Relaxed structures: F-43m BP(110) on P42/mnm SnO2(100)

3 cells of BP(110) on 3 of SnO2(100), with [1-1-2] along [01-1]; the film is strained by +5.0% and +0.1% in the plane and −0.3% along its normal. The learned potential PET-MAD placed the film on the substrate, for up to three pairs of terminations. DFT then relaxed up to 6 Å on each side of the interface, with the rest of the substrate held and the rest of the film rigid, and the same atoms of each slab alone.

The interface (42 B, 48 O, 42 P and 24 Sn atoms), relaxed in r2SCAN+rVV10:
156
Lattice="3.2048 4.7519 0 -6.4097 4.7519 0 0 0 53.76" pbc="T T F"
O -0.001 1.725 6.555
O -3.206 6.477 6.555
O -0.001 6.477 6.555
Sn -1.603 2.321 7.589
Sn -4.808 7.073 7.589
Sn -1.603 7.073 7.589
O -3.205 3.425 8.448
O 0 3.425 8.448
O -3.205 8.177 8.448
O -4.809 5.725 9.106
O -1.604 5.725 9.106
O 1.601 5.725 9.106
Sn -0.001 0.005 9.991
Sn -3.206 4.757 9.991
Sn -0.001 4.757 9.991
O -4.809 3.822 10.899
O -1.604 3.822 10.899
O 1.601 3.822 10.899
O 0 1.451 11.45
O -3.205 6.203 11.45
O 0 6.203 11.45
Sn -1.602 2.376 12.363
Sn 1.602 2.376 12.363
Sn -1.602 7.128 12.363
O -3.205 3.299 13.287
O 0 3.3 13.287
O -3.205 8.052 13.287
O -4.807 5.676 13.816
O -1.602 5.676 13.816
O 1.602 5.676 13.816
Sn 0 0 14.739
Sn -3.205 4.752 14.739
Sn 0 4.752 14.739
O -4.807 3.828 15.663
O -1.602 3.828 15.663
O 1.602 3.828 15.663
O 0 1.452 16.192
O -3.205 6.204 16.192
O 0 6.204 16.192
Sn -1.602 2.376 17.115
Sn 1.602 2.376 17.115
Sn -1.602 7.128 17.115
O -3.205 3.299 18.038
O 0 3.3 18.038
O -3.205 8.052 18.038
O -4.807 5.676 18.567
O -1.602 5.676 18.567
O 1.602 5.676 18.567
Sn 0 0 19.491
Sn -3.205 4.752 19.491
Sn 0 4.752 19.491
O -4.816 3.844 20.415
O -1.603 3.817 20.412
O 1.61 3.85 20.434
O 0.006 1.489 20.908
O -3.192 6.232 20.933
O -0.018 6.199 20.931
Sn -1.608 2.323 21.849
Sn 1.612 2.394 21.863
Sn -1.614 7.16 21.863
O -3.193 3.295 22.72
O -0.009 3.284 22.789
O -3.223 7.974 22.932
O -4.828 5.513 23.106
O -1.547 5.632 23.269
O 1.613 5.591 23.319
Sn -3.198 4.801 24.09
Sn 0.063 0.131 24.339
Sn -0.049 4.67 24.257
O -1.826 3.365 25.02
O 0.515 1.976 25.238
O -4.697 3.722 25.163
B 1.333 2.181 26.343
P -2.393 2.698 26.378
B 0.461 5.443 26.358
B -4.055 3.821 26.473
P 1.97 4.181 26.457
P -3.455 5.754 26.47
B -1.254 3.05 27.942
P -0.719 5.027 27.917
P 0.327 1.844 28.021
B 3.025 4.629 28.033
B -2.319 6.207 27.987
P -1.85 8.151 28.05
B 1.411 2.251 29.595
P -2.337 2.641 29.555
B -3.933 3.824 29.597
P 1.923 4.22 29.595
B 0.34 5.42 29.553
P -3.412 5.785 29.583
P 0.333 1.841 31.184
B -1.261 3.038 31.164
B 3.009 4.627 31.183
P -0.738 5.011 31.164
B -2.33 6.204 31.177
P -1.81 8.175 31.185
B 1.409 2.248 32.773
P -2.342 2.633 32.772
B -3.932 3.832 32.773
P 1.931 4.217 32.772
B 0.341 5.416 32.773
P -3.41 5.801 32.772
P 0.328 1.841 34.367
B -1.262 3.04 34.368
B 3.011 4.624 34.368
P -0.74 5.009 34.367
B -2.33 6.208 34.368
P -1.808 8.177 34.367
B 1.409 2.248 35.963
P -2.342 2.633 35.962
B -3.932 3.832 35.963
P 1.931 4.217 35.962
B 0.341 5.416 35.963
P -3.41 5.801 35.962
P 0.328 1.841 37.558
B -1.262 3.04 37.558
B 3.011 4.624 37.558
P -0.74 5.009 37.558
B -2.33 6.208 37.558
P -1.808 8.177 37.558
B 1.409 2.248 39.153
P -2.342 2.633 39.153
B -3.932 3.832 39.153
P 1.931 4.217 39.153
B 0.341 5.416 39.153
P -3.41 5.801 39.153
P 0.328 1.841 40.748
B -1.262 3.04 40.748
B 3.011 4.624 40.748
P -0.74 5.009 40.748
B -2.33 6.208 40.748
P -1.808 8.177 40.748
B 1.409 2.248 42.344
P -2.342 2.633 42.343
B -3.932 3.832 42.344
P 1.931 4.217 42.343
B 0.341 5.416 42.344
P -3.41 5.801 42.343
P 0.333 1.842 43.939
B -1.257 3.043 43.934
B 3.016 4.627 43.934
P -0.735 5.01 43.939
B -2.326 6.211 43.934
P -1.804 8.178 43.939
P -2.378 2.616 45.537
P 1.895 4.2 45.537
P -3.447 5.784 45.537
B 1.402 2.248 45.552
B -3.939 3.832 45.552
B 0.334 5.416 45.552
B -1.047 3.099 46.791
B -2.115 6.267 46.791
B -3.183 9.434 46.791
P 0.357 1.824 47.233
P -0.712 4.992 47.233
P -1.78 8.16 47.233

The strained slab of F-43m BP(110) alone (42 B and 42 P atoms), relaxed in r2SCAN+rVV10:
84
Lattice="3.2048 4.7519 0 -6.4097 4.7519 0 0 0 34.56" pbc="T T F"
P -2.312 2.626 6.806
P 1.962 4.211 6.805
P -3.379 5.795 6.806
B -3.712 3.903 7.256
B 0.56 5.486 7.255
B -4.78 7.072 7.256
P 0.284 1.832 8.494
B -1.273 3.05 8.491
B 3 4.634 8.491
P -0.784 5 8.494
B -2.341 6.218 8.492
P -1.853 8.168 8.495
B 1.403 2.259 10.102
P -2.35 2.644 10.091
B -3.938 3.843 10.103
P 1.923 4.227 10.091
B 0.336 5.428 10.101
P -3.419 5.811 10.091
P 0.315 1.851 11.693
B -1.277 3.05 11.692
B 2.996 4.634 11.692
P -0.752 5.019 11.692
B -2.345 6.216 11.692
P -1.822 8.186 11.693
B 1.399 2.259 13.29
P -2.352 2.644 13.29
B -3.942 3.843 13.29
P 1.921 4.228 13.29
B 0.331 5.427 13.29
P -3.421 5.812 13.29
P 0.318 1.852 14.885
B -1.272 3.051 14.885
B 3.002 4.635 14.885
P -0.75 5.02 14.885
B -2.34 6.219 14.885
P -1.818 8.188 14.885
B 1.399 2.259 16.48
P -2.352 2.644 16.48
B -3.942 3.843 16.48
P 1.921 4.228 16.48
B 0.331 5.427 16.48
P -3.421 5.812 16.48
P 0.318 1.852 18.075
B -1.272 3.051 18.076
B 3.002 4.635 18.076
P -0.75 5.02 18.075
B -2.34 6.219 18.076
P -1.818 8.188 18.075
B 1.399 2.259 19.671
P -2.352 2.644 19.671
B -3.942 3.843 19.671
P 1.921 4.228 19.671
B 0.331 5.427 19.671
P -3.421 5.812 19.671
P 0.318 1.852 21.266
B -1.272 3.051 21.266
B 3.002 4.635 21.266
P -0.75 5.02 21.266
B -2.34 6.219 21.266
P -1.818 8.188 21.266
B 1.399 2.259 22.861
P -2.352 2.644 22.861
B -3.942 3.843 22.861
P 1.921 4.228 22.861
B 0.331 5.427 22.861
P -3.421 5.812 22.861
P 0.323 1.854 24.457
B -1.267 3.055 24.451
B 3.006 4.639 24.451
P -0.745 5.022 24.457
B -2.336 6.223 24.451
P -1.814 8.19 24.457
B 1.392 2.259 26.07
P -2.389 2.627 26.055
B -3.949 3.843 26.07
P 1.885 4.211 26.055
B 0.324 5.427 26.07
P -3.457 5.795 26.055
B -1.057 3.11 27.308
B -2.125 6.278 27.308
B -3.193 9.446 27.308
P 0.347 1.836 27.75
P -0.722 5.004 27.75
P -1.79 8.172 27.75
